Relaxed structures: Pnma SrTa2O6(100) on P-4m2 CdZnTe2(100) [zincblende (110)]

2 cells of SrTa2O6(100) on 3 of CdZnTe2(100), with [010] along [011]; the film is strained by +2.1% and −2.8% in the plane and +1.0% along its normal. The learned potential PET-MAD placed the film on the substrate, for up to three pairs of terminations. DFT then relaxed up to 6 Å on each side of the interface, with the rest of the substrate held and the rest of the film rigid, and the same atoms of each slab alone.

The interface (15 Cd, 96 O, 16 Sr, 32 Ta, 30 Te and 15 Zn atoms), relaxed in r2SCAN+rVV10:
204
Lattice="4.4305 6.3806 0 -8.861 6.3806 0 0 0 57.6" pbc="T T F"
Te -2.219 4.465 6.904
Te 2.211 4.465 6.904
Te -2.219 10.846 6.904
Cd -4.434 5.92 7.623
Cd -0.004 5.92 7.623
Cd -4.434 12.3 7.623
Zn -2.218 3.23 9.21
Zn 2.213 3.23 9.21
Zn -2.218 9.61 9.21
Te -0.003 1.747 9.269
Te -4.434 8.128 9.269
Te -0.003 8.128 9.269
Cd 0 0 11.473
Te -2.215 4.653 11.473
Te 2.215 4.653 11.473
Cd -4.43 6.381 11.473
Cd 0 6.381 11.473
Te -2.215 11.034 11.473
Te 0 1.727 13.688
Zn -2.215 3.19 13.688
Zn 2.215 3.19 13.688
Te -4.431 8.108 13.688
Te 0 8.108 13.688
Zn -2.215 9.571 13.688
Cd 0 0 15.904
Te -2.215 4.653 15.904
Te 2.215 4.653 15.904
Cd -4.43 6.381 15.904
Cd 0 6.381 15.904
Te -2.215 11.034 15.904
Te 0 1.727 18.119
Zn -2.215 3.19 18.119
Zn 2.215 3.19 18.119
Te -4.431 8.108 18.119
Te 0 8.108 18.119
Zn -2.215 9.571 18.119
Cd 0 0 20.334
Te -2.215 4.653 20.334
Te 2.215 4.653 20.334
Cd -4.43 6.381 20.334
Cd 0 6.381 20.334
Te -2.215 11.034 20.334
Zn -2.22 3.178 22.54
Te -0.011 8.115 22.508
Zn -2.248 9.555 22.497
Te -0.024 1.706 22.602
Zn 2.194 3.2 22.573
Te -4.456 8.082 22.58
Te -2.385 11.218 24.589
Te -2.189 4.673 24.738
Cd 0.04 6.336 24.697
Cd -4.427 6.314 24.793
Te 2.211 4.572 24.851
Cd -0.208 0.168 24.981
Zn -2.51 9.075 25.984
Te -0.17 8.301 26.637
Zn -2.293 3.3 26.969
Zn -6.544 9.343 27.006
Te -4.377 7.799 27.187
Te -0.117 1.762 27.285
O -5.96 10.41 28.526
O -2.788 3.42 28.865
O -6.982 6.302 29.105
O -0.61 6.093 29.156
Sr 1.542 7.192 29.187
Sr -2.93 10.361 29.239
O 1.331 2.542 30.21
O -3.195 5.791 30.162
O -0.359 8.575 30.233
Ta -3.774 3.944 30.342
Ta 2.583 3.944 30.348
Ta -1.65 6.93 30.336
Ta -8.143 7.036 30.267
O -4.705 11.705 30.38
O -2.954 8.468 30.906
O -1.106 1.482 30.971
O -5.525 4.674 30.958
O 1.453 5.328 30.96
O -5.451 9.435 31.848
O -2.846 3.626 31.917
O -7.292 6.829 31.947
O -1.105 6.242 31.99
Ta -1.506 2.296 32.613
O -0.156 3.683 32.617
Ta -6.003 5.488 32.633
O -4.605 6.861 32.626
Ta -3.759 8.733 32.602
Ta 0.641 5.599 32.712
O 1.315 7.377 32.79
O -3.089 10.554 32.781
Sr -2.719 5.479 33.833
Sr -7.092 8.661 33.778
O -0.554 1.265 33.948
O 1.935 4.864 33.948
O -2.498 8.048 33.944
O -4.993 4.456 33.955
O -2.267 3.08 34.475
O -0.331 5.873 34.48
O -6.697 6.271 34.475
O -4.762 9.064 34.48
Sr -0.137 8.433 34.678
Sr -4.568 11.623 34.678
O 0.293 3.345 35.647
O -4.137 6.536 35.647
Ta -1.28 2.035 35.79
Ta 0.917 5.15 35.782
Ta -5.711 5.225 35.79
O 1.791 7.053 35.818
Ta -3.514 8.34 35.782
O -2.639 10.243 35.818
O 0.004 0.723 36.582
O -4.426 3.913 36.582
O 2.634 4.52 36.591
O -1.796 7.711 36.591
O -1.796 2.927 37.401
O 0.005 5.507 37.412
O -6.227 6.118 37.401
O -4.426 8.697 37.412
Ta -3.508 3.562 38.209
O -2.637 5.457 38.18
Ta -7.939 6.752 38.209
Ta -1.272 6.825 38.202
O -7.068 8.647 38.18
Ta -5.703 10.015 38.202
O 0.295 8.133 38.347
O -4.136 11.323 38.347
Sr -0.136 3.651 39.312
Sr -4.567 6.841 39.312
O -0.327 1.088 39.517
O -4.758 4.279 39.517
O 2.168 4.677 39.519
O -2.262 7.867 39.519
O -2.485 3.261 40.038
O -0.55 6.052 40.035
O -6.915 6.451 40.038
O -4.98 9.242 40.035
Sr 1.751 7.08 40.233
Sr -2.679 10.271 40.233
O 1.32 2.598 41.207
O -3.11 5.788 41.207
Ta -3.733 3.985 41.343
Ta -1.534 7.101 41.348
Ta -8.163 7.175 41.343
Ta -5.965 10.291 41.348
O -0.174 8.46 41.378
O -4.604 11.651 41.378
O -1.023 1.421 42.148
O -5.453 4.611 42.148
O 1.61 5.224 42.139
O -2.82 8.415 42.139
O -2.818 3.629 42.971
O -1.023 6.211 42.964
O -7.249 6.819 42.971
O -5.454 9.401 42.964
O -0.18 3.678 43.737
O -4.611 6.868 43.737
Ta -1.547 2.304 43.761
Ta -5.978 5.494 43.761
Ta 0.688 5.566 43.766
Ta -3.742 8.756 43.766
O 1.319 7.38 43.906
O -3.112 10.571 43.906
Sr -2.68 5.481 44.872
Sr -7.11 8.671 44.872
O -0.552 1.266 45.075
O -4.983 4.456 45.075
O 1.942 4.856 45.073
O -2.489 8.046 45.073
O -2.253 3.075 45.596
O -0.323 5.873 45.603
O -6.684 6.265 45.596
O -4.754 9.063 45.603
Sr -0.129 8.432 45.737
Sr -4.56 11.622 45.737
O 0.266 3.366 46.738
O -4.165 6.557 46.738
Ta -1.279 1.988 46.912
Ta 0.939 5.125 46.9
Ta -5.709 5.178 46.912
O 1.741 7.084 46.915
Ta -3.492 8.315 46.9
O -2.69 10.274 46.915
O -0.004 0.676 47.563
O -4.434 3.866 47.563
O 2.676 4.557 47.58
O -1.754 7.748 47.58
O -1.581 2.758 48.677
O 0.232 5.385 48.695
O -6.012 5.948 48.677
O -4.199 8.575 48.695
O -2.454 5.355 48.801
O -6.885 8.546 48.801
Ta -3.325 3.599 49.096
Ta -7.755 6.79 49.096
Ta -1.026 6.848 49.106
Ta -5.457 10.038 49.106
O 0.346 8.164 49.237
O -4.084 11.354 49.237
Sr 0.312 3.359 50.309
Sr -4.119 6.549 50.309
O 0.512 1.003 50.69
O 2.601 3.916 50.694
O -3.919 4.194 50.69
O -1.829 7.106 50.694

The strained slab of Pnma SrTa2O6(100) alone (96 O, 16 Sr and 32 Ta atoms), relaxed in r2SCAN+rVV10:
144
Lattice="4.4305 6.3806 0 -8.861 6.3806 0 0 0 35.84" pbc="T T F"
O -3.337 3.346 7.012
O -7.769 6.536 7.012
O -0.996 6.779 7.01
O -5.426 9.97 7.01
Sr 1.282 7.374 7.368
Sr -3.148 10.564 7.368
O 1.221 2.592 8.421
O -3.209 5.782 8.42
Ta 0.5 0.78 8.593
Ta 2.627 3.892 8.587
Ta -3.93 3.97 8.593
Ta -1.803 7.082 8.587
O -0.395 8.567 8.882
O -4.826 11.757 8.881
O -1.261 1.588 9.024
O -5.691 4.778 9.024
O 1.347 5.345 9.004
O -3.084 8.535 9.004
O -2.849 3.689 10.131
O -1.117 6.17 10.116
O -7.279 6.88 10.131
O -5.547 9.36 10.116
Ta -1.578 2.355 10.786
O -0.159 3.647 10.775
Ta -6.009 5.545 10.786
Ta 0.632 5.599 10.792
O -4.59 6.837 10.775
Ta -3.798 8.79 10.792
O 1.31 7.367 10.943
O -3.12 10.558 10.943
Sr -2.722 5.488 11.992
Sr -7.153 8.678 11.992
O -0.601 1.274 12.096
O -5.031 4.464 12.096
O 1.901 4.866 12.089
O -2.529 8.056 12.089
O -2.297 3.083 12.619
O -0.361 5.877 12.624
O -6.727 6.274 12.619
O -4.792 9.067 12.624
Sr -0.167 8.436 12.822
Sr -4.598 11.626 12.822
O 0.263 3.349 13.791
O -4.167 6.539 13.791
Ta -1.31 2.038 13.934
Ta -5.741 5.228 13.934
Ta 0.887 5.153 13.927
Ta -3.543 8.343 13.927
O 1.761 7.056 13.962
O -2.669 10.246 13.962
O -0.025 0.726 14.726
O -4.456 3.916 14.726
O 2.605 4.524 14.735
O -1.826 7.714 14.735
O -1.826 2.931 15.545
O -6.256 6.121 15.545
O -0.025 5.51 15.556
O -4.456 8.7 15.556
O -2.667 5.46 16.324
Ta -1.302 6.828 16.346
O -7.097 8.65 16.324
Ta -5.733 10.018 16.346
Ta -3.538 3.565 16.353
Ta -7.969 6.756 16.353
O 0.265 8.136 16.491
O -4.165 11.326 16.491
Sr -0.166 3.654 17.457
Sr -4.597 6.845 17.457
O -0.357 1.091 17.661
O -4.788 4.282 17.661
O 2.139 4.68 17.663
O -2.292 7.871 17.663
O -2.514 3.264 18.182
O -0.579 6.055 18.179
O -6.945 6.454 18.182
O -5.01 9.245 18.179
Sr 1.722 7.084 18.377
Sr -2.709 10.274 18.377
O 1.29 2.601 19.352
O -3.14 5.792 19.352
Ta -3.763 3.988 19.487
Ta -1.564 7.104 19.492
Ta -8.193 7.178 19.487
O -0.203 8.464 19.522
Ta -5.995 10.294 19.492
O -4.634 11.654 19.522
O -1.053 1.424 20.292
O -5.483 4.614 20.292
O 1.581 5.227 20.284
O -2.85 8.418 20.284
O -2.848 3.632 21.116
O -1.053 6.214 21.108
O -7.279 6.822 21.116
O -5.484 9.404 21.108
Ta -1.577 2.307 21.906
O -0.21 3.681 21.881
Ta -6.008 5.497 21.906
Ta 0.659 5.569 21.91
O -4.641 6.872 21.881
Ta -3.772 8.76 21.91
O 1.289 7.383 22.05
O -3.142 10.574 22.05
Sr -2.71 5.484 23.016
Sr -7.14 8.675 23.016
O -0.582 1.269 23.219
O -5.013 4.46 23.219
O 1.912 4.859 23.217
O -2.518 8.049 23.217
O -2.283 3.078 23.741
O -0.353 5.876 23.748
O -6.714 6.269 23.741
O -4.784 9.066 23.748
Sr -0.159 8.435 23.881
Sr -4.59 11.625 23.881
O 0.236 3.37 24.882
O -4.194 6.56 24.882
Ta 0.909 5.128 25.045
Ta -3.521 8.318 25.045
Ta -1.309 1.991 25.056
Ta -5.739 5.182 25.056
O 1.711 7.087 25.06
O -2.72 10.278 25.06
O -0.034 0.679 25.707
O -4.464 3.869 25.707
O 2.647 4.561 25.725
O -1.784 7.751 25.725
O -1.611 2.761 26.821
O 0.202 5.388 26.839
O -6.042 5.951 26.821
O -4.229 8.579 26.839
O -2.484 5.359 26.945
O -6.914 8.549 26.945
Ta -3.355 3.603 27.241
Ta -7.785 6.793 27.241
Ta -1.056 6.851 27.25
Ta -5.487 10.041 27.25
O 0.316 8.167 27.381
O -4.114 11.357 27.381
Sr 0.282 3.362 28.453
Sr -4.149 6.552 28.453
O 0.482 1.006 28.834
O 2.571 3.919 28.838
O -3.948 4.197 28.834
O -1.859 7.11 28.838

The interface (15 Cd, 96 O, 16 Sr, 32 Ta, 30 Te and 15 Zn atoms), relaxed in r2SCAN+rVV10:
204
Lattice="4.4305 6.3806 0 -8.861 6.3806 0 0 0 57.6" pbc="T T F"
Te -0.002 1.645 6.9
Te -4.432 8.025 6.9
Te -0.002 8.025 6.9
Zn -2.219 2.778 7.689
Zn -6.649 9.159 7.689
Zn -2.218 9.159 7.689
Cd 0.002 0.088 9.243
Cd -4.429 6.468 9.243
Cd 0.001 6.468 9.243
Te -2.216 4.718 9.413
Te 2.215 4.718 9.413
Te -2.216 11.098 9.413
Te 0 1.727 11.568
Zn -2.215 3.19 11.568
Zn 2.215 3.19 11.568
Te -4.431 8.108 11.568
Te 0 8.108 11.568
Zn -2.215 9.571 11.568
Cd 0 0 13.783
Te -2.215 4.653 13.783
Te 2.215 4.653 13.783
Cd -4.43 6.381 13.783
Cd 0 6.381 13.783
Te -2.215 11.034 13.783
Te 0 1.727 15.999
Zn -2.215 3.19 15.999
Zn 2.215 3.19 15.999
Te -4.431 8.108 15.999
Te 0 8.108 15.999
Zn -2.215 9.571 15.999
Cd 0 0 18.214
Te -2.215 4.653 18.214
Te 2.215 4.653 18.214
Cd -4.43 6.381 18.214
Cd 0 6.381 18.214
Te -2.215 11.034 18.214
Te 0 1.727 20.429
Zn -2.215 3.19 20.429
Zn 2.215 3.19 20.429
Te -4.431 8.108 20.429
Te 0 8.108 20.429
Zn -2.215 9.571 20.429
Te 2.189 4.739 22.475
Te -2.22 4.637 22.682
Cd -8.845 6.381 22.667
Cd -4.433 6.396 22.674
Cd -0.053 6.476 22.703
Te -2.229 11.022 22.681
Zn -6.592 9.616 24.642
Zn -2.18 3.071 24.85
Te 0.115 1.765 24.875
Te -4.47 7.986 24.998
Te -0.151 8.221 24.992
Zn -2.431 9.68 24.976
Cd -0.071 5.611 26.051
Te 2.551 5.171 26.28
Cd -4.39 5.808 26.894
Te -2.546 11.203 27.224
Te -2.094 4.229 27.254
Cd 0.535 1.012 27.557
O -3.653 6.855 28.709
O 1.117 2.769 28.946
O 3.639 6.482 29.056
Sr -5.442 10.347 29.109
Sr -1.142 7.107 29.188
O -0.629 9.411 29.161
O 1.474 5.254 30.117
O -1.351 2.471 30.198
O -5.668 5.709 30.206
Ta 0.156 3.64 30.259
Ta -1.818 10.18 30.26
Ta -4.34 7.03 30.399
Ta 2.488 6.993 30.388
O -2.845 8.523 30.44
O -1.078 5.154 30.901
O -5.548 8.447 30.91
O 0.732 7.747 30.973
O -3.667 11.015 30.955
O 0.78 2.978 31.89
O -3.579 6.156 31.896
O 3.372 6.694 31.982
O -0.969 9.975 31.956
O -2.72 3.578 32.618
Ta -1.867 5.445 32.612
O -7.179 6.809 32.609
Ta 0.291 8.605 32.624
Ta -4.079 11.771 32.606
Ta -6.344 8.692 32.668
O -1.225 7.27 32.781
O -5.679 10.474 32.785
Sr -0.84 2.192 33.812
Sr -5.229 5.386 33.789
O -0.614 4.763 33.939
O -5.057 7.965 33.919
O -3.115 10.747 33.937
O 1.303 7.567 33.952
O 1.542 2.596 34.47
O -2.889 5.786 34.47
O 4.036 6.184 34.465
O -0.394 9.374 34.465
Sr 1.735 5.156 34.668
Sr -2.695 8.346 34.668
O -2.264 3.259 35.638
O -6.695 6.449 35.638
Ta -1.641 5.063 35.773
O -0.766 6.966 35.808
Ta -6.071 8.253 35.773
Ta 0.592 8.329 35.78
O -5.197 10.156 35.808
Ta -3.838 11.519 35.78
O 0.077 4.434 36.581
O 1.877 7.016 36.572
O -4.354 7.624 36.581
O -2.553 10.207 36.572
O -2.553 5.42 37.403
O -6.984 8.61 37.403
O 0.077 9.221 37.391
O -4.354 12.412 37.391
O -0.764 2.18 38.17
Ta 0.6 3.548 38.193
O -5.195 5.37 38.17
Ta -3.83 6.738 38.193
Ta 2.795 6.666 38.199
Ta -1.635 9.856 38.199
O 2.168 4.856 38.337
O -2.263 8.046 38.337
Sr -2.694 3.564 39.303
Sr -7.125 6.755 39.303
O -0.389 4.59 39.51
O 1.545 7.382 39.507
O -4.82 7.78 39.51
O -2.885 10.572 39.507
O 1.323 2.775 40.025
O -3.107 5.965 40.025
O 3.819 6.364 40.028
O -0.612 9.554 40.028
Sr -0.806 6.994 40.223
Sr -5.237 10.184 40.223
O -1.238 2.511 41.198
O -5.668 5.702 41.198
Ta 0.338 3.824 41.338
Ta -4.092 7.014 41.338
Ta 2.571 7.088 41.333
Ta -1.86 10.279 41.333
O 1.699 5.183 41.368
O -2.731 8.374 41.368
O -0.947 5.137 42.13
O 0.85 7.715 42.138
O -5.378 8.328 42.13
O -3.58 10.905 42.138
O 0.849 2.933 42.955
O -3.581 6.124 42.955
O 3.485 6.732 42.962
O -0.945 9.922 42.962
O -2.738 3.591 43.727
O -7.168 6.781 43.727
Ta -1.869 5.479 43.756
Ta 0.325 8.597 43.752
Ta -6.3 8.67 43.756
Ta -4.105 11.788 43.752
O -1.239 7.293 43.896
O -5.669 10.484 43.896
Sr -0.807 2.204 44.862
Sr -5.237 5.394 44.862
O -0.616 4.769 45.064
O 1.32 7.56 45.066
O -5.046 7.959 45.064
O -3.11 10.75 45.066
O 1.55 2.596 45.594
O -2.881 5.786 45.594
O 4.05 6.179 45.587
O -0.381 9.369 45.587
Sr 1.744 5.155 45.727
Sr -2.687 8.345 45.727
O -2.292 3.28 46.728
O -6.722 6.47 46.728
Ta -1.619 5.038 46.891
O -0.817 6.997 46.906
Ta -6.049 8.228 46.891
Ta 0.594 8.282 46.902
O -5.248 10.188 46.906
Ta -3.837 11.472 46.902
O 0.119 4.47 47.571
O 1.869 6.969 47.553
O -4.312 7.661 47.571
O -2.562 10.16 47.553
O -2.326 5.298 48.686
O -6.757 8.489 48.686
O 0.292 9.052 48.667
O -4.139 12.242 48.667
O -0.581 2.078 48.791
O -5.012 5.269 48.791
Ta 0.846 3.571 49.096
Ta 2.978 6.703 49.087
Ta -3.584 6.761 49.096
Ta -1.452 9.893 49.087
O 2.219 4.886 49.227
O -2.212 8.077 49.227
Sr -2.246 3.272 50.299
Sr -6.677 6.462 50.299
O 0.044 3.829 50.685
O -4.387 7.02 50.685
O 2.385 7.297 50.681
O -2.046 10.487 50.681
